Relaxed structures: amorphous Ge22Se52Te26

A learned potential made each cell by melting and quenching, and DFT then relaxed it at 0 K.

A cell of the glass, with its volume free (Ge22Se52Te26), relaxed in r2SCAN+rVV10:
100
Lattice="14.8469 0 0 0 14.8469 0 0 0 14.8469" pbc="T T T"
Ge 10.247 6.086 0.15
Se 4.733 3.742 0.512
Se 2.852 8.208 0.782
Ge 5.017 9.06 1.302
Ge 2.754 2.828 1.482
Se 13.985 6.172 1.559
Se 6.522 7.234 1.677
Se 9.189 11.88 1.659
Te 6.592 2.478 1.758
Ge 14.727 3.899 1.923
Ge 10.445 13.906 1.944
Se 3.061 0.57 2.072
Se 12.059 9.022 2.3
Se 10.013 5.563 2.443
Te 12.717 2.386 2.637
Se 1.06 10.966 2.614
Ge 10.933 11.018 2.998
Se 5.032 10.614 3.072
Se 12.346 12.916 3.058
Se 9.351 0.707 3.17
Se 1.757 3.854 3.419
Ge 10.551 7.617 3.497
Se 8.564 8.892 3.839
Te 6.839 4.241 3.854
Ge 2.868 10.083 3.865
Se 2.455 7.733 4.001
Se 0.774 14.407 4.45
Ge 0.723 12.057 4.702
Se 9.947 10.362 5.102
Te 4.953 2.759 5.173
Te 13.018 3.34 5.195
Te 14.085 7.354 5.435
Se 5.963 7.158 5.682
Se 13.478 11.338 5.67
Te 9.595 13.96 5.714
Te 11.437 6.729 5.8
Se 2.665 11.326 5.866
Ge 3.68 7.153 5.977
Te 9.635 3.034 6.177
Te 7.537 12.125 6.231
Ge 0.271 0.078 6.713
Te 12.674 0.964 6.693
Se 2.533 5.191 6.767
Te 14.215 9.429 7.198
Te 7.585 1.625 7.389
Se 3.543 0.141 7.579
Se 1.733 1.723 7.55
Te 5.564 3.513 7.746
Se 8.793 8.47 7.678
Se 3.122 8.605 7.818
Te 11.332 12.906 7.85
Se 6.129 13.51 7.899
Te 6.24 8.884 7.997
Se 0.297 13.112 8.268
Te 10.658 4.047 8.57
Te 8.483 6.177 8.696
Ge 2.392 6.524 8.752
Se 9.482 11.767 9.202
Ge 2.436 13.637 9.203
Te 13.933 4.647 9.506
Se 3.419 11.523 9.621
Se 0.291 6.992 9.682
Te 12.244 1.947 9.829
Ge 5.688 12.172 9.864
Se 9.078 0.138 10.224
Se 3.881 5.531 10.308
Se 6.833 10.219 10.332
Se 7.292 3.534 10.892
Se 0.797 3.317 11.048
Se 9.609 6.705 10.955
Se 2.309 0.068 11.192
Te 11.943 9.472 11.252
Ge 10.691 11.747 11.272
Se 0.491 11.496 11.381
Se 12.252 13.533 11.416
Se 5.688 13.746 11.639
Ge 8.994 1.998 11.712
Se 11.196 2.833 12.061
Ge 7.997 5.405 12.145
Ge 7.995 13.942 12.078
Te 2.236 4.987 12.208
Se 6.144 6.801 12.572
Ge 1.408 13.279 12.69
Ge 13.844 10.297 12.785
Se 9.016 11.965 12.948
Te 2.546 9.155 13.222
Se 0.148 8.293 13.361
Se 7.942 0.938 13.586
Ge 12.765 13.527 13.751
Se 14.768 14.748 13.865
Se 8.759 4.431 14.171
Te 12.744 5.708 14.248
Se 9.568 8.24 14.245
Se 6.058 10.053 14.254
Ge 7.207 7.959 14.356
Te 3.156 12.32 14.361
Se 13.065 11.386 14.736
Te 4.253 14.816 14.725
Se 11.228 0.142 14.822
Se 0.976 3.205 14.76

A cell of the glass, with its volume free (Ge22Se52Te26), relaxed in r2SCAN+rVV10:
100
Lattice="14.7514 0 0 0 14.7514 0 0 0 14.7514" pbc="T T T"
Se 12.769 9.734 0.485
Se 0.839 12.486 0.586
Se 1.206 7.276 0.72
Se 10.484 7.375 1.028
Te 3.206 2.698 1.138
Se 11.725 13.236 1.191
Te 8.691 2.555 1.26
Ge 8.402 8.446 1.588
Se 11.707 3.72 1.717
Se 8.717 10.799 1.914
Se 13.666 5.124 1.997
Se 4.787 9.64 1.98
Te 4.06 13.7 2.221
Se 8.128 4.703 2.494
Ge 10.358 5.507 2.523
Se 4.226 6.106 2.623
Se 1.168 8.751 2.573
Ge 0.851 12.496 3.065
Te 8.253 0.785 3.337
Ge 3.407 8.205 3.351
Ge 4.513 11.442 3.482
Se 2.525 2.776 3.619
Se 0.279 0.087 3.673
Te 5.612 1.41 3.739
Se 7.644 7.877 3.778
Ge 8.044 10.22 4.108
Se 13.529 11.571 4.067
Ge 13.345 5.238 4.346
Ge 3.92 4.587 4.447
Se 11.353 0.157 4.537
Se 11.181 6.207 4.661
Se 2.459 11.01 4.671
Ge 13.386 13.731 4.975
Se 13.546 2.945 5.065
Se 6.301 11.529 5.079
Se 5.964 3.589 5.167
Se 0.284 6.682 5.164
Se 9.936 10.558 5.51
Te 3.416 8.702 5.858
Te 2.646 14.149 5.875
Se 9.476 3.085 6.169
Ge 10.378 0.911 6.599
Te 2.709 2.075 6.82
Te 3.564 5.398 6.949
Se 8.562 14.162 6.918
Ge 0.979 5.526 7.114
Se 8.09 6.085 7.147
Se 7.081 8.199 7.159
Te 0.055 2.983 7.295
Te 12.741 9.164 7.27
Se 13.783 14.006 7.307
Te 4.998 14.107 7.388
Ge 8.935 9.733 7.493
Se 12.078 5.418 7.788
Te 0.7 12.164 7.861
Ge 10.608 3.58 8.2
Se 11.643 1.463 8.555
Se 10.702 8.693 8.706
Se 7.591 11.173 8.828
Ge 8.929 13.124 9.007
Se 13.924 10.539 9.091
Se 0.647 6.54 9.243
Ge 7.865 5.659 9.501
Se 11.205 12.758 9.451
Se 3.929 14.308 9.696
Se 3.19 10.186 9.798
Te 5.099 2.696 9.919
Ge 13.249 5.629 9.857
Se 5.569 5.163 10.021
Se 9.244 3.839 10.148
Se 8.136 7.742 10.637
Te 1.403 3.377 10.719
Se 7.916 14.512 10.665
Ge 4.027 12.203 10.787
Se 13.531 3.535 10.925
Te 11.948 7.262 11.491
Se 0.062 9.074 11.849
Ge 11.106 13.009 11.84
Te 4.064 7.264 11.938
Se 5.97 11.292 11.88
Ge 2.146 10.149 12
Se 2.264 12.505 12.379
Se 13.34 12.501 12.382
Ge 7.708 12.851 12.378
Te 1.252 1.279 12.504
Te 5.776 2 12.6
Se 9.558 11.37 12.606
Te 10.397 0.627 12.756
Te 9.133 7.029 12.921
Se 3.641 5.311 13.522
Se 3.641 9.209 13.55
Se 13.122 6.333 13.553
Te 6.069 4.449 13.689
Ge 14.324 8.332 14.09
Te 6.835 7.967 14.331
Te 4.912 12.845 14.511
Se 7.324 13.879 14.473
Te 12.328 0.624 14.727
Te 0.664 2.812 14.7
Ge 13.366 11.987 14.74

A cell of the glass, with its volume free (Ge22Se52Te26), relaxed in r2SCAN+rVV10:
100
Lattice="14.7437 0 0 0 14.7437 0 0 0 14.7437" pbc="T T T"
Se 1.146 9.676 0.018
Se 8.411 14.554 0.006
Te 4.585 1.469 0.176
Te 7.218 2.042 0.53
Se 2.39 6.283 0.52
Ge 4.724 6.377 0.772
Se 0.494 13.333 0.832
Se 11.762 13.49 0.874
Ge 2.1 11.585 1.009
Te 13.032 5.729 1.055
Se 1.399 3.028 1.247
Se 8.947 6.702 1.214
Se 5.392 8.586 1.154
Se 12.716 10.014 1.456
Te 9.208 9.203 1.883
Se 6.286 12.055 1.878
Ge 13.452 12.204 2.006
Ge 8.022 13.665 2.185
Ge 14.216 3.808 2.361
Te 10.522 2.302 2.614
Se 12.982 1.755 2.655
Te 5.547 4.747 2.705
Te 1.918 0.417 2.952
Se 11.785 6.424 3.153
Se 9.864 12.624 3.241
Se 2.58 11.077 3.278
Te 7.731 6.265 3.431
Te 7.386 1.024 3.629
Se 0.339 8.529 3.552
Ge 6.172 11.489 4.168
Se 0.347 4.739 4.38
Ge 13.769 6.697 4.395
Se 13.689 12.348 4.374
Ge 2.812 13.188 4.425
Se 5.076 9.427 4.537
Se 2.899 1.977 4.789
Se 10.789 3.043 5.1
Ge 14.123 10.071 5.073
Te 8.61 11.045 5.111
Se 5.118 13.358 5.194
Se 8.617 14.528 5.623
Se 2.785 6.875 5.828
Se 12.041 9.208 5.848
Te 8.53 3.608 6.001
Se 6.397 6.784 6.496
Ge 1.669 1.054 6.61
Se 13.054 7.224 6.617
Se 1.692 13.417 6.57
Se 14.192 1.966 6.655
Ge 5.782 9.091 6.768
Se 0.868 10.378 6.921
Te 2.896 4.65 7.23
Se 8.175 1.349 7.339
Ge 2.166 8.44 7.472
Se 7.54 10.438 7.535
Te 5.284 1.321 7.929
Te 12.224 13.144 8.233
Se 4.092 9.601 8.339
Te 5.758 13.369 8.301
Se 2.726 1.774 8.6
Ge 7.429 6.399 8.572
Se 9.792 6.719 8.695
Se 11.325 2.36 8.782
Ge 13.638 1.781 8.956
Se 6.633 4.255 9.226
Te 4.26 5.257 9.534
Se 1.795 7.462 9.628
Se 13.148 9.12 9.654
Se 13.04 5.336 9.768
Se 10.224 13.395 9.789
Te 14.123 14.144 9.93
Se 6.705 7.978 10.206
Ge 14.333 7.218 10.444
Ge 10.445 0.933 10.467
Te 0.082 3.619 10.479
Ge 9.03 7.997 10.55
Te 2.922 13.504 10.643
Se 9.736 10.224 10.714
Te 1.589 11.113 10.816
Se 8.258 1.502 11.141
Te 5.615 13.114 11.084
Ge 11.842 9.582 11.574
Te 8.932 3.912 11.76
Se 11.919 1.081 12.349
Se 3.939 8.424 12.267
Te 4.102 2.513 12.359
Te 1.698 1.178 12.531
Se 12.675 11.535 12.609
Se 9.402 7.028 12.704
Se 0.101 7.31 12.748
Ge 2.433 6.206 12.818
Se 11.717 7.567 12.902
Ge 2.676 10.246 13.045
Te 10.941 3.17 13.534
Ge 6.183 8.339 13.542
Te 0.225 3.321 13.624
Se 5.943 5.802 13.581
Se 3.851 11.998 14.183
Se 9.195 10.522 14.465
Ge 11.461 11.295 14.631

A cell of the glass, with its volume free (Ge22Se52Te26), relaxed in r2SCAN+rVV10:
100
Lattice="14.8024 0 0 0 14.8024 0 0 0 14.8024" pbc="T T T"
Se 10.121 13.721 0.102
Te 2.341 4.412 0.308
Ge 6.669 3.704 0.49
Te 13.046 4.875 0.558
Te 14.462 7.427 0.588
Ge 2.399 0.038 0.717
Se 0.308 1.136 0.681
Se 7.346 1.431 0.769
Se 8.558 5.104 0.87
Se 1.906 12.534 0.867
Ge 5.342 0.199 1.002
Ge 4.095 11.552 0.998
Se 6.061 12.81 1.565
Se 6.502 8.304 1.659
Se 9.877 9.981 1.655
Se 5.257 4.541 2.26
Te 13.008 13.306 2.326
Ge 7.059 6.136 2.414
Se 3.681 0.959 2.515
Se 11.635 5.845 2.518
Se 10.402 1.84 2.792
Se 3.434 10.225 2.872
Se 0.675 6.469 3.33
Ge 5.372 9.101 3.602
Ge 11.076 14.5 3.619
Ge 10.483 11.052 3.662
Se 9.213 13.045 3.932
Ge 13.364 5.52 4.104
Se 12.779 11.531 4.119
Se 13.934 3.21 4.208
Se 0.581 8.641 4.23
Te 7.029 2.486 4.369
Se 8.154 6.314 4.479
Ge 11.701 2.544 4.73
Se 6.465 10.821 4.848
Se 2.853 3.859 4.899
Se 4.408 7.356 4.906
Se 0.969 0.334 5.163
Se 10.173 9.303 5.245
Se 10.488 4.24 5.715
Se 11.788 0.419 5.782
Ge 4.969 3.22 5.81
Se 2.047 11.733 5.847
Ge 6.384 6.643 5.998
Se 12.833 6.421 6.229
Ge 2.105 2.076 6.324
Ge 8.109 9.862 6.256
Se 7.859 1.21 6.386
Ge 14.576 8.025 6.375
Ge 1.009 13.567 6.989
Se 4.244 1.403 7.135
Se 13.739 10.036 7.289
Se 5.8 4.846 7.41
Se 1.633 7.282 7.62
Se 7.348 8.07 7.628
Se 2.813 10.527 7.722
Te 8.964 3.156 7.778
Se 8.762 11.476 7.842
Te 0.459 2.935 8.137
Te 13.42 13.519 8.166
Te 4.367 12.445 8.591
Se 2.392 14.136 8.819
Te 11.258 2.02 8.918
Se 6.409 14.762 9.215
Se 9.89 5.842 9.335
Te 2.397 4.271 9.471
Se 7.073 11.029 9.52
Ge 13.803 9.386 9.594
Te 0.243 7.021 9.794
Se 11.466 9.713 9.934
Te 11.928 4.546 10.052
Te 7.277 2.467 10.307
Ge 7.596 13.205 10.451
Te 10.184 13.335 10.631
Te 3.266 9.038 10.715
Te 5.486 7.331 10.771
Se 0.387 10.883 10.842
Te 13.9 13.057 10.819
Te 3.498 2.281 11.088
Te 8.156 5.224 11.179
Se 1.509 0.771 11.524
Te 4.341 11.43 11.593
Ge 11.073 9.503 12.279
Se 12.869 1.633 12.362
Te 9.371 2.266 12.624
Te 13.765 7.534 12.648
Se 7.024 13.474 12.743
Ge 9.221 14.425 12.805
Se 11.272 7.229 12.938
Se 8.91 10.279 12.939
Ge 0.251 1.868 13.199
Se 0.56 4.223 13.246
Se 5.67 4.195 13.18
Te 5.503 6.772 13.516
Se 12.429 10.891 13.66
Se 4.049 0.191 13.804
Se 4.495 10.092 13.996
Te 2.547 7.072 14.529
Te 11.626 2.049 14.608
Ge 10.278 11.368 14.566

A cell of the glass, with its volume free (Ge22Se52Te26), relaxed in r2SCAN+rVV10:
100
Lattice="14.6758 0 0 0 14.6758 0 0 0 14.6758" pbc="T T T"
Se 11.77 2.557 0.285
Se 0.218 3.794 0.281
Ge 7.702 5.195 0.27
Ge 4.747 2.992 0.528
Se 9.587 1.656 0.643
Te 8.376 11.556 0.969
Se 0.311 0.523 1.07
Ge 12.61 0.537 1.198
Se 9.697 6.018 1.253
Ge 1.188 6.959 1.444
Te 7.137 14.02 1.437
Te 13.59 5.624 1.638
Se 4.498 10.949 1.718
Ge 0.713 12.918 1.719
Se 6.403 4.036 1.896
Se 3.348 1.877 2.124
Ge 1.645 3.563 2.193
Te 10.607 9.768 2.214
Se 2.936 5.576 2.27
Se 1.461 9.08 2.43
Ge 6.648 10.486 2.631
Se 13.422 11.86 2.592
Se 6.765 8.096 2.662
Ge 9.106 7.731 2.814
Ge 9.822 1.484 2.993
Se 12.65 8.21 2.997
Se 11.88 0.416 3.467
Se 8.091 -0.001 3.685
Se 2.015 12.756 3.757
Se 9.613 3.62 4.004
Te 14.512 3.571 4.111
Se 6.514 11.758 4.712
Ge 14.63 11.987 4.655
Ge 1.774 8.716 4.762
Se 9.744 6.819 4.971
Se 3.921 9.684 4.992
Se 6.131 2.698 5.274
Te 12.012 7.939 5.404
Se 10.213 11.578 5.431
Se 1.349 6.497 5.465
Se 3.189 1.554 5.807
Te 0.731 1.608 5.904
Ge 8.464 2.859 5.927
Se 0.056 9.947 5.906
Se 13.509 13.478 6.179
Ge 8.14 10.927 6.3
Se 6.442 14.434 6.474
Te 7.435 8.482 6.703
Te 9.382 0.659 6.949
Se 11.63 2.038 7.01
Ge 4.947 9.137 7.078
Te 4.679 3.306 7.248
Te 12.04 11.703 7.378
Se 8.599 4.544 7.563
Ge 2.191 6.698 7.667
Se 4.55 6.917 7.851
Ge 10.719 3.738 8.357
Se 4.312 11.048 8.424
Te 5.152 0.288 8.476
Se 8.133 12.018 8.491
Se 1.778 4.555 8.609
Se 12.209 5.552 8.707
Se 1.32 8.557 8.812
Te 0.551 14.456 9.132
Te 14.648 11.753 9.487
Te 10.326 10.286 9.734
Ge 6.253 11.236 9.763
Se 6.933 0.344 10.327
Se 8.791 6.404 10.275
Se 5.772 4.147 10.515
Se 12.376 8.813 10.466
Se 3.076 1.646 10.621
Se 10.422 2.994 10.604
Te 11.999 0.032 10.8
Te 2.825 8.124 10.844
Se 6.383 9.121 10.83
Ge 12.274 4.557 10.884
Te 1.176 5.246 11.031
Ge 8.704 8.658 11.013
Se 14.191 3.213 11.21
Te 6.06 12.977 11.726
Te 1.171 0.059 11.867
Ge 7.344 5.353 11.869
Te 13.495 12.547 11.929
Ge 4.508 2.823 12.084
Te 0.468 8.889 12.56
Te 9.985 14.048 12.564
Ge 11.741 8.173 12.681
Se 12.231 5.831 12.884
Te 3.043 12.408 13.033
Se 8.592 3.859 13.206
Se 9.521 8.845 13.227
Se 5.674 1.432 13.645
Se 6.424 6.711 13.601
Se 3.463 4.244 13.659
Se 1.907 7.201 13.861
Te 4.954 10.435 13.926
Se 13.08 9.152 14.341
Se 1.113 11.488 14.503
Te 11.626 13.119 14.576

A cell of the glass, with its volume free (Ge22Se52Te26), relaxed in r2SCAN+rVV10:
100
Lattice="14.7276 0 0 0 14.7276 0 0 0 14.7276" pbc="T T T"
Se 10.944 8.576 0.177
Se 4.583 5.052 0.334
Se 8.983 5.945 0.704
Ge 2.67 13.848 0.67
Se 13.017 5.568 0.898
Ge 13.02 7.911 1.143
Se 0.398 14.323 1.097
Se 1.477 3.374 1.23
Te 6.645 1.035 1.307
Se 6.466 7.985 1.314
Se 8.766 11.339 1.544
Se 4.601 2.34 2.107
Te 10.257 0.26 2.164
Ge 5.954 5.619 2.188
Te 6.387 12.53 2.238
Se 8.032 4.473 2.272
Ge 0.159 5.032 2.315
Se 1.634 6.894 2.344
Se 4.569 9.067 2.278
Ge 0.516 1.555 2.464
Se 3.698 13.387 2.819
Se 13.057 2.113 3.01
Se 13.084 8.865 3.316
Ge 3.853 0.84 3.833
Te 7.937 0.885 3.842
Te 5.939 10.375 3.966
Ge 0.494 8.091 4.06
Te 10.177 11.142 4.135
Se 4.91 5.996 4.241
Te 8.913 7.747 4.158
Te 11.455 13.672 4.22
Se 1.634 1.255 4.541
Te 13.978 4.159 4.619
Te 11.012 5.87 4.584
Se 2.038 9.816 4.609
Ge 7.021 6.411 5.372
Te 0.578 11.62 5.703
Te 5.514 0.854 5.757
Se 7.481 4.102 5.762
Te 0.31 6.581 6.136
Ge 9.751 4.341 6.391
Se 11.313 10.487 6.385
Se 11.057 2.312 6.546
Te 9.426 0.304 6.628
Se 7.76 11.928 6.591
Te 3.741 3.633 6.797
Se 6.574 8.073 6.998
Se 4.011 11.639 7.264
Se 3.198 6.106 7.447
Te 12.256 6.246 7.572
Te 3.383 14.105 7.842
Ge 9.601 11.105 7.867
Te 14.275 10.631 8.05
Se 14.056 14.066 8.018
Te 14.33 1.939 8.098
Se 7.726 1.626 8.248
Se 9.85 5.514 8.428
Ge 5.22 6.785 8.468
Te 6.126 11.188 8.516
Te 2.28 2.381 8.785
Se 6.732 5.072 9.238
Se 9.092 9.258 9.317
Ge 1.292 13.517 9.313
Se 10.146 12.702 9.593
Te 13.645 4.894 9.752
Se 1.232 11.212 9.882
Se 4.605 8.548 9.959
Te 7.047 0.063 10.165
Se 1.086 7.777 10.554
Se 5.011 1.556 10.717
Se 10.322 2.063 10.74
Ge 10.078 10.704 10.91
Se 1.295 0.098 11.328
Se 12.264 9.836 11.319
Se 4.514 12.457 11.341
Ge 11.855 3.756 11.362
Ge 3.232 7.283 11.418
Ge 6.131 5.14 11.495
Se 3.74 4.955 11.687
Ge 3.614 14.618 11.806
Se 10.61 5.658 12.14
Te 14.198 6.547 12.069
Se 6.938 7.165 12.44
Se 7.156 3.374 12.695
Ge 10.556 1.111 12.927
Se 8.783 10.561 12.883
Te 13.675 2.849 13.018
Se 8.912 14.104 12.983
Se 12.812 0.433 13.143
Ge 9.106 4.452 13.551
Se 3.329 8.339 13.559
Ge 12.379 10.015 13.666
Te 5.188 11.902 13.777
Se 3.77 0.757 14.025
Ge 5.266 7.111 14.108
Ge 9.731 12.273 14.302
Se 14.484 9.126 14.379
Se 2.772 11.652 14.539
Se 12.108 12.237 14.48
Se 10.2 2.679 14.682
